Relaxed structures from a DFT study of these cases:
- W in place of one Ti atom 1.3 Å below the Al-terminated Al3Ti(110) surface
- W in place of one Ti atom 4.0 Å below the Al-terminated Al3Ti(110) surface

They can include metastable forms, forms that only their symmetry keeps from distorting, and reference structures, such as a clean host or a free molecule. Many lattices were held, and may come from another functional. Learned potentials proposed many of the starting structures, and made any amorphous part.

A slab (42 Al, 11 Ti and 1 W atoms), relaxed in rev-vdW-DF2 with the first 18 atoms held:
54
Lattice="9.1961 0 0 -4.0263 7.6053 0 0 0 24.3" pbc="T T F"
Al 4.598 0 5.5
Al 6.992 1.268 5.5
Al 0.191 2.535 5.5
Al 2.585 3.803 5.5
Al 4.979 5.07 5.5
Al -1.823 6.338 5.5
Ti 0 0 6.854
Al 2.394 1.268 6.854
Ti 4.789 2.535 6.854
Al -2.013 3.803 6.854
Ti 0.381 5.07 6.854
Al 2.776 6.338 6.854
Al 4.598 0 8.209
Al 6.992 1.268 8.209
Al 0.191 2.535 8.209
Al 2.585 3.803 8.209
Al 4.979 5.07 8.209
Al -1.823 6.338 8.209
Al 0.002 0 9.566
Ti 2.397 1.269 9.635
Al 4.789 2.534 9.57
Ti 7.181 3.801 9.635
Al 0.38 5.069 9.566
Ti 2.776 6.338 9.631
Al 6.994 1.267 10.935
Al 0.191 2.535 10.933
Al 2.585 3.803 10.935
Al 4.98 5.071 10.935
Al -1.822 6.338 10.933
Al 0.572 7.604 10.935
Ti 0.003 0.002 12.271
Al 2.393 1.266 12.325
Ti 4.789 2.535 12.279
Al -2.011 3.803 12.325
Ti 0.378 5.068 12.271
Al 2.776 6.337 12.303
Al 4.6 0.013 13.622
Al 6.98 1.272 13.622
Al 0.19 2.535 13.638
Al 2.597 3.797 13.622
Al 4.977 5.057 13.622
Al -1.823 6.337 13.638
W 2.775 6.337 14.942
Ti 2.398 1.27 15.06
Ti 7.178 3.8 15.06
Al 0.382 5.07 15.136
Al 5.168 7.604 15.136
Al 4.788 2.535 15.262
Al 6.994 1.22 16.254
Al 0.19 2.534 16.285
Al 2.582 3.849 16.254
Al 4.941 5.098 16.254
Al -1.823 6.337 16.285
Al 0.609 7.577 16.254

A slab (42 Al, 11 Ti and 1 W atoms), relaxed in rev-vdW-DF2 with the first 18 atoms held:
54
Lattice="9.1961 0 0 -4.0263 7.6053 0 0 0 24.3" pbc="T T F"
Al 4.598 0 5.5
Al 6.992 1.268 5.5
Al 0.191 2.535 5.5
Al 2.585 3.803 5.5
Al 4.979 5.07 5.5
Al -1.823 6.338 5.5
Ti 0 0 6.854
Al 2.394 1.268 6.854
Ti 4.789 2.535 6.854
Al -2.013 3.803 6.854
Ti 0.381 5.07 6.854
Al 2.776 6.338 6.854
Al 4.598 0 8.209
Al 6.992 1.268 8.209
Al 0.191 2.535 8.209
Al 2.585 3.803 8.209
Al 4.979 5.07 8.209
Al -1.823 6.338 8.209
Ti 2.385 1.263 9.62
Al 4.789 2.535 9.566
Ti -2.004 3.807 9.62
Al 0.382 5.07 9.56
Ti 2.775 6.338 9.628
Al 5.169 7.604 9.56
Al 4.605 0.003 10.935
Al 6.986 1.263 10.935
Al 0.19 2.535 10.93
Al 2.591 3.807 10.935
Al 4.972 5.067 10.935
Al -1.823 6.338 10.93
W 4.788 2.535 12.244
Ti 0.003 0.002 12.263
Al 2.4 1.271 12.304
Al 7.177 3.799 12.304
Ti 0.377 5.068 12.263
Al 2.775 6.338 12.316
Al 4.601 0.009 13.622
Al 6.983 1.27 13.623
Al 0.19 2.536 13.625
Al 2.593 3.801 13.622
Al 4.976 5.062 13.622
Al -1.823 6.338 13.625
Ti 2.384 1.262 15.014
Ti -2.004 3.808 15.014
Ti 2.775 6.338 15.027
Al 4.788 2.535 15.098
Al 0.385 5.073 15.183
Al 5.164 7.603 15.185
Al 4.594 0.017 16.264
Al 6.979 1.281 16.264
Al 0.189 2.536 16.274
Al 2.596 3.79 16.264
Al 4.982 5.052 16.264
Al -1.824 6.338 16.274
